Relaxed point defects in Gd3Ga5O12 (Ia-3d)

Each is one defect in a periodic cell, named by the atoms that it adds and removes. Nearby atoms may have rearranged, and its site needn't be the most stable one. Unless it was free, the lattice is the bulk crystal's, which may come from another functional.

One interstitial Zn atom (Ga20Gd12O48Zn), relaxed in r2SCAN with the lattice free:
81
Lattice="6.2557 6.249 -6.2007 6.293 6.2168 6.2061 6.2638 -6.2245 -6.168" pbc="T T T"
O 12.202 0.729 -10.514
Ga 10.996 0.137 -9.252
O 13.803 2.464 -8.908
O 9.711 1.283 -8.579
Ga 12.546 3.121 -7.724
O 8.682 3.517 -7.473
O 8.149 -0.387 -6.824
O 6.831 -4.356 -6.587
O 13.111 4.489 -6.614
O 11.843 1.875 -6.517
Ga 9.331 4.733 -6.25
Ga 12.553 0.033 -6.157
Gd 9.36 1.576 -6.197
Gd 15.574 4.643 -6.22
Ga 9.441 -1.515 -6.092
Ga 18.76 6.213 -6.149
O 6.959 1.849 -5.857
O 8.081 5.912 -5.554
O 10.686 -0.278 -5.455
O 14.4 6.57 -5.513
O 14.557 2.734 -5.403
O 9.966 3.513 -4.98
O 8.704 -2.759 -4.931
Gd 12.266 3.377 -4.726
Gd 6.268 -3.122 -4.634
Ga 6.391 3.131 -4.644
O 12.141 5.685 -4.364
O 6.581 -0.664 -4.328
O 13.049 0.636 -4.17
O 8.982 1.253 -3.762
O 16.106 5.12 -3.759
O 9.739 7.48 -3.768
Zn 14.489 2.088 -3.495
O 5.271 2.434 -3.363
O 7.601 3.84 -3.43
O 13.761 8.658 -3.426
Ga 9.398 -3.121 -3.098
Ga 7.804 -0.006 -3.091
Gd 10.944 0.018 -3.064
Ga 9.372 3.106 -3.078
Gd 7.841 6.219 -3.108
Gd 14.078 6.201 -3.076
Ga 10.952 6.259 -3.07
Ga 15.685 9.283 -3.093
Gd 4.671 -0.044 -3.023
Ga 3.644 3.406 -2.978
O 11.154 2.389 -2.753
O 13.415 3.88 -2.817
O 5.009 -2.483 -2.722
O 9.028 -1.249 -2.428
O 9.8 4.966 -2.426
O 2.644 0.703 -2.147
O 5.903 5.609 -1.857
O 6.627 0.671 -1.836
O 12.177 6.858 -1.808
Gd 6.407 3.101 -1.475
Ga 12.362 3.116 -1.531
Gd 12.459 9.286 -1.522
O 10.104 8.972 -1.301
O 8.751 2.739 -1.19
O 4.012 3.54 -1.092
O 8.138 6.48 -0.721
O 4.418 -0.356 -0.591
O 10.654 0.298 -0.626
O 11.806 4.371 -0.276
Ga 9.347 7.751 -0.122
Ga 6.268 0.054 -0.002
Gd 3.121 1.548 -0.012
Ga 9.42 1.503 0.044
Gd 9.429 4.649 0.036
Ga 12.525 6.216 0.045
O 5.624 1.865 0.357
O 6.94 4.396 0.423
O 11.873 10.557 0.426
O 10.615 6.637 0.688
O 10.12 2.67 1.276
Ga 6.261 3.096 1.573
O 9.092 4.809 2.378
O 4.974 3.759 2.713
Ga 7.787 5.776 3.206
O 6.469 5.372 4.388
